Relaxed surfaces of Gd2SiO5 (P21/c)

Miller indices refer to the conventional cell with roughly a = 9.1 Å, b = 7.0 Å, c = 6.7 Å, beta = 107.5°. A slab's termination, or an adsorbate's site, needn't be the most stable one. Unless it was free, the lattice is the bulk crystal's, which may come from another functional.

A (100) slab (16 Gd, 40 O and 8 Si atoms), relaxed in r2SCAN:
64
Lattice="6.7487 0 0 0 7.0448 0 0 0 31.1419" pbc="T T F"
O 0.725 1.499 7.864
O 4.099 2.023 7.864
O 6.266 4.035 7.884
O 2.892 6.532 7.884
Gd 4.043 4.264 8.067
Gd 0.668 6.303 8.067
Si 3.925 0.588 8.535
Si 0.551 2.935 8.535
O 1.863 3.957 8.644
O 5.238 6.61 8.644
O 3.67 0.852 10.182
O 0.295 2.67 10.182
O 4.094 4.345 10.242
O 0.719 6.222 10.242
Gd 1.845 4.373 10.982
Gd 5.22 6.194 10.982
Gd 1.533 0.916 11.436
Gd 4.907 2.606 11.436
O 6.093 0.842 12.223
O 2.718 2.68 12.223
O 6.388 4.507 12.221
O 3.013 6.06 12.221
O 1.611 0.497 13.776
O 4.986 3.025 13.776
Si 6.206 4.135 13.804
Si 2.832 6.432 13.804
O 4.043 0.297 14.396
O 0.668 3.225 14.396
Gd 6.27 1.035 14.585
Gd 2.896 2.487 14.585
O 2.613 5.165 14.753
O 5.987 5.402 14.753
O 4.771 1.644 16.388
O 1.397 1.879 16.388
Gd 1.114 4.558 16.558
Gd 4.488 6.01 16.558
O 3.341 3.82 16.746
O 6.715 6.747 16.746
Si 1.177 0.612 17.338
Si 4.552 2.91 17.338
O 5.772 4.02 17.366
O 2.398 6.547 17.366
O 0.996 0.985 18.921
O 4.37 2.538 18.921
O 1.291 4.365 18.919
O 4.665 6.203 18.919
Gd 5.85 4.439 19.706
Gd 2.476 6.128 19.706
Gd 5.538 0.851 20.161
Gd 2.164 2.672 20.161
O 3.29 0.823 20.9
O 6.664 2.7 20.9
O 3.714 4.374 20.96
O 0.34 6.193 20.96
O 5.52 0.435 22.498
O 2.146 3.088 22.498
Si 3.459 4.11 22.607
Si 0.084 6.457 22.607
Gd 3.341 0.742 23.075
Gd 6.715 2.78 23.075
O 1.118 0.513 23.258
O 4.492 3.009 23.258
O 6.659 5.021 23.278
O 3.285 5.546 23.278

A (10-1) slab (16 Gd, 40 O and 8 Si atoms), relaxed in r2SCAN:
64
Lattice="7.0448 0 0 0 9.5958 0 0 0 26.8938" pbc="T T F"
O 2.886 4.173 7.728
O 5.592 5.015 8.035
O 0.845 0.725 8.214
O 6.819 7.688 8.211
O 4.317 0.77 8.482
Gd 0.686 5.483 8.474
Si 4.106 4.788 8.658
Gd 2.584 2.142 8.76
Si 0.613 8.874 8.963
Gd 6.078 1.943 9.225
Gd 4.581 8.263 9.196
O 3.423 6.131 9.306
O 0.747 3.421 9.412
O 1.987 8.303 9.571
O 4.335 3.557 9.768
O 6.507 9.358 10.078
O 0.503 5.799 10.677
O 2.536 2.018 11.169
O 5.132 7.04 11.219
O 3.853 9.212 11.251
O 6.178 2.153 11.469
Gd 2.566 7.012 11.484
Gd 0.864 3.632 11.691
Si 6.448 6.35 11.798
Si 2.906 0.676 12.046
Gd 4.387 3.386 12.177
Gd 6.017 9.578 12.298
O 2.668 4.847 12.364
O 1.584 0.003 12.623
O 0.34 7.391 12.609
O 6.108 4.984 12.657
O 3.983 1.254 13.151
O 3.062 7.205 13.744
O 0.936 3.475 14.238
O 6.704 1.068 14.286
O 5.46 8.456 14.273
O 4.377 3.612 14.531
Gd 1.028 8.476 14.597
Gd 2.658 5.073 14.719
Si 4.139 7.784 14.849
Si 0.597 2.11 15.097
Gd 6.181 4.827 15.205
Gd 4.479 1.447 15.412
O 0.867 6.306 15.426
O 3.191 8.843 15.644
O 1.913 1.419 15.676
O 4.508 6.441 15.726
O 6.542 2.661 16.219
O 0.537 8.696 16.817
O 2.71 4.902 17.127
O 5.058 0.156 17.324
O 6.298 5.038 17.483
O 3.621 2.327 17.589
Gd 2.463 0.196 17.699
Gd 0.967 6.516 17.671
Si 6.431 9.181 17.932
Gd 4.461 6.317 18.135
Si 2.939 3.671 18.238
Gd 6.359 2.977 18.421
O 2.728 7.689 18.414
O 0.225 0.771 18.684
O 6.2 7.734 18.682
O 1.453 3.445 18.861
O 4.159 4.285 19.167

A (10-2) slab (32 Gd, 80 O and 16 Si atoms), relaxed in r2SCAN:
128
Lattice="7.0448 0 0 0 17.4824 0 0 0 29.6749" pbc="T T F"
O 3.949 5.359 7.745
O 6.618 14.1 7.745
Si 2.848 5.829 8.82
O 2.46 7.445 8.796
Si 0.675 14.57 8.82
O 1.062 16.186 8.796
Gd 5.855 5.318 8.886
Gd 4.712 14.059 8.886
O 6.1 7.501 9.049
O 4.467 16.243 9.049
O 1.494 4.941 9.058
O 2.028 13.682 9.058
O 3.053 2.171 9.447
O 0.47 10.912 9.447
Gd 0.797 8.674 9.721
Gd 2.725 17.415 9.721
O 5.598 3.194 9.971
O 4.969 11.935 9.971
Gd 4.287 8.261 10.079
Gd 6.281 17.002 10.079
O 3.907 5.891 10.159
O 6.66 14.632 10.159
Si 4.258 2.461 10.525
Si 6.31 11.202 10.525
Gd 1.218 3.27 10.655
Gd 2.304 12.011 10.655
O 0.889 0.952 10.754
O 2.633 9.693 10.754
O 4.609 0.95 11.109
O 6.65 5.385 11.136
O 5.958 9.691 11.109
O 3.918 14.127 11.136
O 3.41 3.307 11.675
O 0.112 12.048 11.675
O 0.926 7.69 11.91
O 2.596 16.431 11.91
Si 0.562 6.109 12.237
Si 2.961 14.85 12.237
Gd 4.509 5.413 12.274
O 4.311 7.724 12.269
Gd 6.058 14.154 12.274
O 6.257 16.465 12.269
O 1.865 5.211 12.498
O 1.658 13.953 12.498
O 0.539 2.679 12.834
O 2.983 11.42 12.834
Gd 0.901 0.337 12.968
Gd 2.621 9.078 12.968
Gd 6.136 8.656 13.33
Gd 4.431 17.397 13.33
O 6.548 6.298 13.486
O 4.02 15.039 13.486
O 5.125 3.636 13.747
O 5.442 12.377 13.747
Si 6.454 2.802 14.037
Gd 2.543 3.51 14.041
Si 4.114 11.544 14.037
Gd 0.979 12.251 14.041
O 2.7 1.194 14.064
O 0.823 9.936 14.064
O 6.123 1.221 14.368
O 4.444 9.962 14.368
O 3.818 5.699 14.487
O 6.75 14.44 14.487
O 0.295 3.532 15.189
O 3.227 12.273 15.189
O 2.6 8.01 15.308
O 0.922 16.751 15.308
Gd 6.066 5.721 15.635
Si 2.931 6.429 15.638
O 6.222 8.037 15.611
Gd 4.501 14.463 15.635
Si 0.591 15.17 15.638
O 4.345 16.778 15.611
O 1.603 5.596 15.929
O 1.92 14.337 15.929
O 3.025 2.934 16.189
O 0.497 11.675 16.189
Gd 2.614 0.575 16.345
Gd 0.908 9.316 16.345
Gd 6.143 0.153 16.708
Gd 4.424 8.894 16.708
O 4.062 6.552 16.842
O 6.505 15.293 16.842
O 5.387 4.02 17.178
O 5.18 12.761 17.178
O 0.788 1.507 17.406
Si 4.084 3.122 17.438
Gd 0.987 3.818 17.401
O 2.734 10.248 17.406
Si 6.483 11.863 17.438
Gd 2.536 12.559 17.401
O 4.448 1.541 17.765
O 6.119 10.283 17.765
O 6.932 5.924 18.001
O 3.635 14.665 18.001
O 3.127 3.845 18.539
O 0.395 12.587 18.539
O 1.086 8.281 18.566
O 2.436 17.022 18.566
O 4.412 8.278 18.921
O 6.156 17.02 18.921
Gd 4.74 5.961 19.021
Gd 5.827 14.702 19.021
Si 0.735 6.77 19.151
Si 2.787 15.511 19.151
O 0.384 3.34 19.517
O 3.138 12.081 19.517
Gd 0.764 0.97 19.596
Gd 2.758 9.711 19.596
O 2.076 6.037 19.704
O 1.447 14.778 19.704
Gd 4.32 0.557 19.954
Gd 6.248 9.298 19.954
O 6.575 7.06 20.229
O 3.992 15.801 20.229
O 2.577 1.729 20.627
O 5.016 4.29 20.618
O 0.945 10.471 20.627
O 5.551 13.031 20.618
Gd 2.333 3.913 20.79
Gd 1.19 12.654 20.79
O 5.982 1.786 20.879
Si 6.37 3.402 20.855
O 4.585 10.527 20.879
Si 4.198 12.143 20.855
O 0.426 3.872 21.93
O 3.097 12.613 21.93
